Relaxed crystal structures

AlMo4N5 (I4/mmm), relaxed in r2SCAN:
{"group": "I4/mmm", "cell": {"a": 2.979, "c": 21.876}, "sites": [["Al", "2a", 0, 0, 0], ["Mo", "4e", 0, 0, 0.1901], ["Mo", "4e", 0, 0, 0.3945], ["N", "2b", 0, 0, 0.5], ["N", "4e", 0, 0, 0.0879], ["N", "4e", 0, 0, 0.2906]]}

AlMo4N5 (P63/mmc), relaxed in r2SCAN:
{"group": "P6_3/mmc", "cell": {"a": 2.86, "c": 27.444}, "sites": [["Al", "2a", 0, 0, 0], ["N", "4f", "1/3", "2/3", 0.0414], ["Mo", "4f", "2/3", "1/3", 0.0951], ["N", "4f", "1/3", "2/3", 0.1462], ["Mo", "4f", "2/3", "1/3", 0.1981], ["N", "2c", "1/3", "2/3", 0.25]]}

AlMo4N5 (P63mc), relaxed in r2SCAN:
{"group": "P6_3mc", "cell": {"a": 5.742, "c": 27.14}, "sites": [["Al", "2a", 0, 0, 0], ["Al", "6c", 0.4974, 0.5026, 0.0045], ["N", "2b", "1/3", "2/3", 0.0478], ["N", "6c", 0.8355, 0.1645, 0.0443], ["Mo", "2b", "2/3", "1/3", 0.0987], ["Mo", "6c", 0.1508, 0.8492, 0.0981], ["N", "2a", 0, 0, 0.1547], ["N", "6c", 0.5, 0.5, 0.1487], ["Mo", "2b", "2/3", "1/3", 0.2024], ["Mo", "6c", 0.1813, 0.8187, 0.2016], ["N", "2b", "1/3", "2/3", 0.2585], ["N", "6c", 0.8323, 0.1677, 0.2519], ["Mo", "2b", "2/3", "1/3", 0.3059], ["Mo", "6c", 0.1528, 0.8472, 0.3051], ["N", "2a", 0, 0, 0.3622], ["N", "6c", 0.4985, 0.5015, 0.3549], ["Mo", "2b", "2/3", "1/3", 0.4084], ["Mo", "6c", 0.1816, 0.8184, 0.4088], ["N", "2b", "1/3", "2/3", 0.4647], ["N", "6c", 0.8324, 0.1676, 0.461]]}

AlMo4N5 (R3m), relaxed in r2SCAN:
{"group": "R3m", "cell": {"a": 5.805, "c": 41.733}, "sites": [["N", "3a", 0, 0, 0], ["N", "9b", 0.5005, 0.4995, -0.0007], ["Mo", "3a", 0, 0, 0.7069], ["Mo", "9b", 0.1773, 0.8227, 0.0393], ["N", "3a", 0, 0, 0.4077], ["N", "9b", 0.8338, 0.1662, 0.0711], ["Mo", "3a", 0, 0, 0.7734], ["Mo", "9b", 0.1512, 0.8488, 0.106], ["N", "3a", 0, 0, 0.1424], ["N", "9b", 0.5007, 0.4993, 0.1383], ["Mo", "3a", 0, 0, 0.8404], ["Mo", "9b", 0.182, 0.818, 0.173], ["N", "3a", 0, 0, 0.5417], ["N", "9b", 0.8318, 0.1682, 0.2047], ["Mo", "3a", 0, 0, 0.9074], ["Mo", "9b", 0.1536, 0.8464, 0.24], ["N", "3a", 0, 0, 0.2721], ["N", "9b", 0.4987, 0.5013, 0.2691], ["Al", "3a", 0, 0, 0.3144], ["Al", "9b", 0.5005, 0.4995, 0.3127]]}

AlMo4N5 (I-4), relaxed in r2SCAN:
{"group": "I-4", "cell": {"a": 6.765, "c": 4.291}, "sites": [["Al", "2a", 0, 0, 0], ["N", "2b", 0, 0, 0.5], ["Mo", "8g", 0.1757, 0.4183, 0.0378], ["N", "8g", 0.2267, 0.3951, 0.5238]]}

AlMo4N5 (Cm), relaxed in r2SCAN:
{"group": "Cm", "cell": {"a": 10.176, "b": 5.886, "c": 26.53, "beta": 90.01}, "sites": [["Al", "2a", 0, 0, 0], ["Al", "2a", 0.0003, 0, 0.0985], ["Al", "2a", 0.0004, 0, 0.2957], ["Al", "2a", 0.0004, 0, 0.3942], ["Al", "2a", 0.0003, 0, 0.9019], ["Al", "2a", 0.0017, 0, 0.8047], ["Al", "2a", 1, 0, 0.1971], ["Al", "2a", 0.9999, 0, 0.4927], ["Mo", "2a", 0.0161, 0, 0.5977], ["Mo", "2a", 0.4807, 0, 0.004], ["Mo", "2a", 0.4809, 0, 0.2013], ["Mo", "2a", 0.481, 0, 0.3988], ["Mo", "2a", 0.481, 0, 0.8065], ["Mo", "2a", 0.4835, 0, 0.5986], ["Mo", "2a", 0.5193, 0, 0.1026], ["Mo", "2a", 0.5189, 0, 0.4977], ["Mo", "2a", 0.5191, 0, 0.9049], ["Mo", "2a", 0.5196, 0, 0.2999], ["Mo", "2a", 0.5196, 0, 0.7035], ["Mo", "2a", 0.9844, 0, 0.7023], ["Mo", "4b", 0.2408, 0.2774, 0.1027], ["Mo", "4b", 0.241, 0.2774, 0.3], ["Mo", "4b", 0.2409, 0.2777, 0.905], ["Mo", "4b", 0.2423, 0.279, 0.4975], ["Mo", "4b", 0.2491, 0.2808, 0.7031], ["Mo", "4b", 0.2508, 0.2199, 0.5988], ["Mo", "4b", 0.2588, 0.2222, 0.8065], ["Mo", "4b", 0.2592, 0.2228, 0.0042], ["Mo", "4b", 0.2594, 0.2226, 0.2015], ["Mo", "4b", 0.2595, 0.2231, 0.399], ["N", "2a", 0.1531, 0, 0.1487], ["N", "2a", 0.1533, 0, 0.3459], ["N", "2a", 0.1533, 0, 0.9514], ["N", "2a", 0.1604, 0, 0.5405], ["N", "2a", 0.1614, 0, 0.7536], ["N", "2a", 0.3333, 0, 0.0607], ["N", "2a", 0.3334, 0, 0.863], ["N", "2a", 0.3336, 0, 0.2581], ["N", "2a", 0.334, 0, 0.4553], ["N", "2a", 0.3342, 0, 0.657], ["N", "2a", 0.6653, 0, 0.5547], ["N", "2a", 0.6668, 0, 0.1595], ["N", "2a", 0.667, 0, 0.3567], ["N", "2a", 0.6667, 0, 0.9621], ["N", "2a", 0.6696, 0, 0.7613], ["N", "2a", 0.833, 0, 0.6458], ["N", "2a", 0.8477, 0, 0.0501], ["N", "2a", 0.8477, 0, 0.2473], ["N", "2a", 0.8483, 0, 0.8531], ["N", "2a", 0.8487, 0, 0.4439], ["N", "4b", 0.076, 0.2285, 0.0497], ["N", "4b", 0.0761, 0.2283, 0.247], ["N", "4b", 0.0761, 0.2282, 0.8526], ["N", "4b", 0.076, 0.2293, 0.4442], ["N", "4b", 0.0849, 0.2523, 0.6508], ["N", "4b", 0.4209, 0.2598, 0.7554], ["N", "4b", 0.4212, 0.2631, 0.5435], ["N", "4b", 0.4241, 0.2713, 0.1483], ["N", "4b", 0.4242, 0.2708, 0.3455], ["N", "4b", 0.424, 0.2709, 0.9511]]}

AlMo4N5 (R-3m), relaxed in r2SCAN:
{"group": "R-3m", "cell": {"a": 5.738, "c": 81.554}, "sites": [["N", "3a", 0, 0, 0], ["N", "9e", 0.5, 0, 0], ["Al", "6c", 0, 0, 0.3186], ["Al", "18h", 0.1663, 0.8337, 0.0142], ["N", "6c", 0, 0, 0.3606], ["N", "18h", 0.8331, 0.1669, 0.0284], ["Mo", "6c", 0, 0, 0.0458], ["Mo", "18h", 0.4856, 0.5144, 0.0458], ["N", "6c", 0, 0, 0.2721], ["N", "18h", 0.1677, 0.8323, 0.0638], ["Mo", "6c", 0, 0, 0.0799], ["Mo", "18h", 0.5139, 0.4861, 0.0804], ["N", "6c", 0, 0, 0.4292], ["N", "18h", 0.8345, 0.1655, 0.0981], ["Mo", "6c", 0, 0, 0.1144], ["Mo", "18h", 0.4857, 0.5143, 0.1149], ["N", "6c", 0, 0, 0.2028], ["N", "18h", 0.1674, 0.8326, 0.1326], ["Mo", "6c", 0, 0, 0.1485], ["Mo", "18h", 0.5147, 0.4853, 0.1494], ["N", "3b", 0, 0, 0.5], ["N", "9d", 0.5, 0, 0.5]]}

AlMo4N5 (P3m1), relaxed in r2SCAN:
{"group": "P3m1", "cell": {"a": 5.728, "c": 27.253}, "sites": [["N", "1a", 0, 0, 0], ["N", "3d", 0.4994, 0.5006, -0.0002], ["Al", "1c", "2/3", "1/3", 0.0438], ["Al", "3d", 0.1679, 0.8321, 0.046], ["N", "1b", "1/3", "2/3", 0.0866], ["N", "3d", 0.8318, 0.1682, 0.0834], ["Mo", "1a", 0, 0, 0.1397], ["Mo", "3d", 0.5145, 0.4855, 0.1386], ["N", "1c", "2/3", "1/3", 0.1947], ["N", "3d", 0.1665, 0.8335, 0.1889], ["Mo", "1a", 0, 0, 0.243], ["Mo", "3d", 0.4854, 0.5146, 0.2418], ["N", "1b", "1/3", "2/3", 0.2987], ["N", "3d", 0.8337, 0.1663, 0.2921], ["Mo", "1a", 0, 0, 0.3462], ["Mo", "3d", 0.5138, 0.4862, 0.3451], ["N", "1c", "2/3", "1/3", 0.4019], ["N", "3d", 0.1666, 0.8334, 0.3954], ["Mo", "1a", 0, 0, 0.4497], ["Mo", "3d", 0.4862, 0.5138, 0.4485], ["N", "1b", "1/3", "2/3", 0.5056], ["N", "3d", 0.8335, 0.1665, 0.499], ["Mo", "1a", 0, 0, 0.5531], ["Mo", "3d", 0.5139, 0.4861, 0.5522], ["N", "1c", "2/3", "1/3", 0.6092], ["N", "3d", 0.1667, 0.8333, 0.6027], ["Mo", "1a", 0, 0, 0.6561], ["Mo", "3d", 0.4874, 0.5126, 0.6557], ["N", "1b", "1/3", "2/3", 0.712], ["N", "3d", 0.8333, 0.1667, 0.7072], ["Mo", "1a", 0, 0, 0.7596], ["Mo", "3d", 0.5075, 0.4925, 0.7588], ["N", "1c", "2/3", "1/3", 0.816], ["N", "3d", 0.1673, 0.8327, 0.8141], ["Mo", "1a", 0, 0, 0.8637], ["Mo", "3d", 0.4993, 0.5007, 0.8636], ["N", "1c", "2/3", "1/3", 0.9158], ["N", "3d", 0.1664, 0.8336, 0.9156], ["Al", "1b", "1/3", "2/3", 0.9595], ["Al", "3d", 0.834, 0.166, 0.9596]]}

AlMo4N5 (Pm), relaxed in r2SCAN:
{"group": "Pm", "cell": {"a": 4.999, "b": 2.852, "c": 54.402, "beta": 91.82}, "sites": [["Mo", "1a", 0.031, 0, 0.0269], ["Mo", "1b", 0.4721, 0.5, 0.0266], ["Mo", "1a", -0.0067, 0, 0.0786], ["Mo", "1b", 0.548, 0.5, 0.0782], ["Mo", "1a", 0.0653, 0, 0.1303], ["Mo", "1b", 0.5111, 0.5, 0.1299], ["Mo", "1a", 0.0292, 0, 0.182], ["Mo", "1b", 0.5834, 0.5, 0.1816], ["Mo", "1a", 0.1013, 0, 0.2338], ["Mo", "1b", 0.5469, 0.5, 0.2334], ["Mo", "1a", 0.0648, 0, 0.2856], ["Mo", "1b", 0.6189, 0.5, 0.2852], ["Mo", "1a", 0.137, 0, 0.3373], ["Mo", "1b", 0.5826, 0.5, 0.3369], ["Mo", "1a", 0.1004, 0, 0.3891], ["Mo", "1b", 0.6547, 0.5, 0.3887], ["Mo", "1a", 0.1726, 0, 0.4408], ["Mo", "1b", 0.6181, 0.5, 0.4404], ["Mo", "1a", 0.1365, 0, 0.4926], ["Mo", "1b", 0.6903, 0.5, 0.4922], ["Mo", "1a", 0.2084, 0, 0.5443], ["Mo", "1b", 0.6541, 0.5, 0.5439], ["Mo", "1a", 0.1719, 0, 0.5961], ["Mo", "1b", 0.7261, 0.5, 0.5957], ["Mo", "1a", 0.2435, 0, 0.6478], ["Mo", "1b", 0.6895, 0.5, 0.6475], ["Mo", "1a", 0.2099, 0, 0.6996], ["Mo", "1b", 0.7611, 0.5, 0.6993], ["Mo", "1a", 0.2648, 0, 0.7511], ["Mo", "1b", 0.7335, 0.5, 0.7511], ["Mo", "1a", 0.2675, 0, 0.8033], ["Mo", "1b", 0.7693, 0.5, 0.8034], ["N", "1a", 0.3263, 0, -0.0009], ["N", "1b", 0.8267, 0.5, 0.0007], ["N", "1a", 0.6802, 0, 0.0506], ["N", "1b", 0.1802, 0.5, 0.0542], ["N", "1a", 0.3613, 0, 0.1025], ["N", "1b", 0.8621, 0.5, 0.106], ["N", "1a", 0.7146, 0, 0.1543], ["N", "1b", 0.2156, 0.5, 0.1577], ["N", "1a", 0.3968, 0, 0.206], ["N", "1b", 0.898, 0.5, 0.2094], ["N", "1a", 0.7501, 0, 0.2578], ["N", "1b", 0.2514, 0.5, 0.2612], ["N", "1a", 0.4324, 0, 0.3096], ["N", "1b", 0.9336, 0.5, 0.3129], ["N", "1a", 0.7859, 0, 0.3613], ["N", "1b", 0.2871, 0.5, 0.3647], ["N", "1a", 0.4682, 0, 0.4131], ["N", "1b", 0.9694, 0.5, 0.4165], ["N", "1a", 0.8216, 0, 0.4648], ["N", "1b", 0.3227, 0.5, 0.4682], ["N", "1a", 0.5039, 0, 0.5166], ["N", "1b", 0.0051, 0.5, 0.52], ["N", "1a", 0.8574, 0, 0.5683], ["N", "1b", 0.3584, 0.5, 0.5717], ["N", "1a", 0.5396, 0, 0.6201], ["N", "1b", 0.0407, 0.5, 0.6235], ["N", "1a", 0.8931, 0, 0.6721], ["N", "1b", 0.3946, 0.5, 0.6753], ["N", "1a", 0.5741, 0, 0.7245], ["N", "1b", 0.0759, 0.5, 0.7269], ["N", "1a", 0.9327, 0, 0.7783], ["N", "1b", 0.4315, 0.5, 0.7793], ["N", "1a", 0.9419, 0, 0.8298], ["N", "1b", 0.4423, 0.5, 0.8298], ["Al", "1a", 0.6172, 0, 0.8511], ["Al", "1b", 0.1173, 0.5, 0.8511], ["N", "1a", 0.2901, 0, 0.8719], ["N", "1b", 0.7904, 0.5, 0.8719], ["Al", "1a", 0.9625, 0, 0.8941], ["Al", "1b", 0.4622, 0.5, 0.894], ["N", "1a", 0.6356, 0, 0.9147], ["N", "1b", 0.1356, 0.5, 0.9148], ["Al", "1a", 0.3092, 0, 0.937], ["Al", "1b", 0.8062, 0.5, 0.9369], ["N", "1a", 0.98, 0, 0.9576], ["N", "1b", 0.4819, 0.5, 0.9576], ["Al", "1a", 0.6563, 0, 0.9803], ["Al", "1b", 0.1499, 0.5, 0.9795]]}

AlMo4N5 (R3m), relaxed in r2SCAN:
{"group": "R3m", "cell": {"a": 5.738, "c": 40.866}, "sites": [["N", "3a", 0, 0, 0.0015], ["N", "9b", 0.5, 0.5, -0.0004], ["Mo", "3a", 0, 0, 0.7018], ["Mo", "9b", 0.1821, 0.8179, 0.0351], ["N", "3a", 0, 0, 0.4063], ["N", "9b", 0.8342, 0.1658, 0.069], ["Mo", "3a", 0, 0, 0.7711], ["Mo", "9b", 0.1521, 0.8479, 0.104], ["N", "3a", 0, 0, 0.142], ["N", "9b", 0.5006, 0.4994, 0.1374], ["Mo", "3a", 0, 0, 0.8399], ["Mo", "9b", 0.1806, 0.8194, 0.1727], ["N", "3a", 0, 0, 0.5443], ["N", "9b", 0.8346, 0.1654, 0.2059], ["Mo", "3a", 0, 0, 0.9081], ["Mo", "9b", 0.152, 0.848, 0.2415], ["N", "3a", 0, 0, 0.279], ["N", "9b", 0.5, 0.5, 0.2769], ["Al", "3a", 0, 0, 0.6362], ["Al", "9b", 0.8303, 0.1697, 0.3041]]}

AlMo4N5 (Cmcm), relaxed in r2SCAN:
{"group": "Cmcm", "cell": {"a": 2.854, "b": 25.921, "c": 10.638}, "sites": [["Mo", "4a", 0, 0, 0], ["Al", "8f", 0, 0.2021, 0.0034], ["Mo", "8f", 0, 0.406, 0.0172], ["Mo", "4c", 0, 0.1413, 0.25], ["Mo", "4c", 0, 0.3331, 0.25], ["Mo", "4c", 0, 0.542, 0.25], ["Mo", "4c", 0, 0.7384, 0.25], ["Mo", "4c", 0, 0.9433, 0.25], ["N", "8f", 0, 0.0762, 0.1273], ["N", "8f", 0, 0.2664, 0.1101], ["N", "8f", 0, 0.473, 0.1315], ["N", "8f", 0, 0.6736, 0.121], ["N", "8f", 0, 0.8562, 0.1067]]}

MoN (P-43m), relaxed in r2SCAN:
{"group": "P-43m", "cell": {"a": 4.331}, "sites": [["Mo", "4e", 0.2164, 0.2164, 0.2164], ["N", "4e", 0.7299, 0.7299, 0.7299]]}

AlMo4N5 (P21212), relaxed in r2SCAN:
{"group": "P2_12_12", "cell": {"a": 4.964, "b": 9.983, "c": 17.207}, "sites": [["Al", "2a", 0, 0, 0.0394], ["Al", "2a", 0, 0, 0.2053], ["Al", "2b", 0, 0.5, 0.0496], ["Al", "2b", 0, 0.5, 0.7139], ["Mo", "2a", 0, 0, 0.5408], ["Mo", "2a", 0, 0, 0.7071], ["Mo", "2b", 0, 0.5, 0.3775], ["Mo", "2b", 0, 0.5, 0.5391], ["Mo", "4c", 0.1619, 0.7474, 0.957], ["Mo", "4c", 0.167, 0.7493, 0.291], ["Mo", "4c", 0.1747, 0.7547, 0.7956], ["Mo", "4c", 0.1765, 0.7474, 0.1241], ["Mo", "4c", 0.186, 0.7513, 0.6265], ["Mo", "4c", 0.1868, 0.7575, 0.46], ["N", "4c", 0.1449, 0.375, 0.628], ["N", "4c", 0.1448, 0.1205, 0.1246], ["N", "4c", 0.1563, 0.3725, 0.1213], ["N", "4c", 0.1545, 0.3787, 0.2925], ["N", "4c", 0.1574, 0.1263, 0.4601], ["N", "4c", 0.1582, 0.126, 0.7883], ["N", "4c", 0.1678, 0.3786, 0.7893], ["N", "4c", 0.1741, 0.1192, 0.2844], ["N", "4c", 0.1756, 0.1189, 0.9624], ["N", "4c", 0.1781, 0.3793, 0.9633]]}

MoN (P21212), no spin, relaxed in r2SCAN:
{"group": "P2_12_12", "cell": {"a": 4.948, "b": 10.384, "c": 17.236}, "sites": [["Mo", "2a", 0, 0, 0.0466], ["Mo", "2a", 0, 0, 0.2054], ["Mo", "2b", 0, 0.5, 0.034], ["Mo", "2b", 0, 0.5, 0.7195], ["Mo", "2a", 0, 0, 0.536], ["Mo", "2a", 0, 0, 0.7013], ["Mo", "2b", 0, 0.5, 0.3805], ["Mo", "2b", 0, 0.5, 0.5419], ["Mo", "4c", 0.176, 0.7554, 0.9568], ["Mo", "4c", 0.1747, 0.7432, 0.2925], ["Mo", "4c", 0.1783, 0.7676, 0.7934], ["Mo", "4c", 0.1822, 0.7373, 0.1268], ["Mo", "4c", 0.1839, 0.7558, 0.6243], ["Mo", "4c", 0.1866, 0.7571, 0.4609], ["N", "4c", 0.1462, 0.368, 0.626], ["N", "4c", 0.1516, 0.14, 0.1274], ["N", "4c", 0.1516, 0.3813, 0.1202], ["N", "4c", 0.1523, 0.3807, 0.2967], ["N", "4c", 0.16, 0.1277, 0.4589], ["N", "4c", 0.156, 0.1205, 0.7863], ["N", "4c", 0.1498, 0.3646, 0.7928], ["N", "4c", 0.1681, 0.1339, 0.2869], ["N", "4c", 0.157, 0.1263, 0.962], ["N", "4c", 0.1586, 0.3695, 0.9536]]}
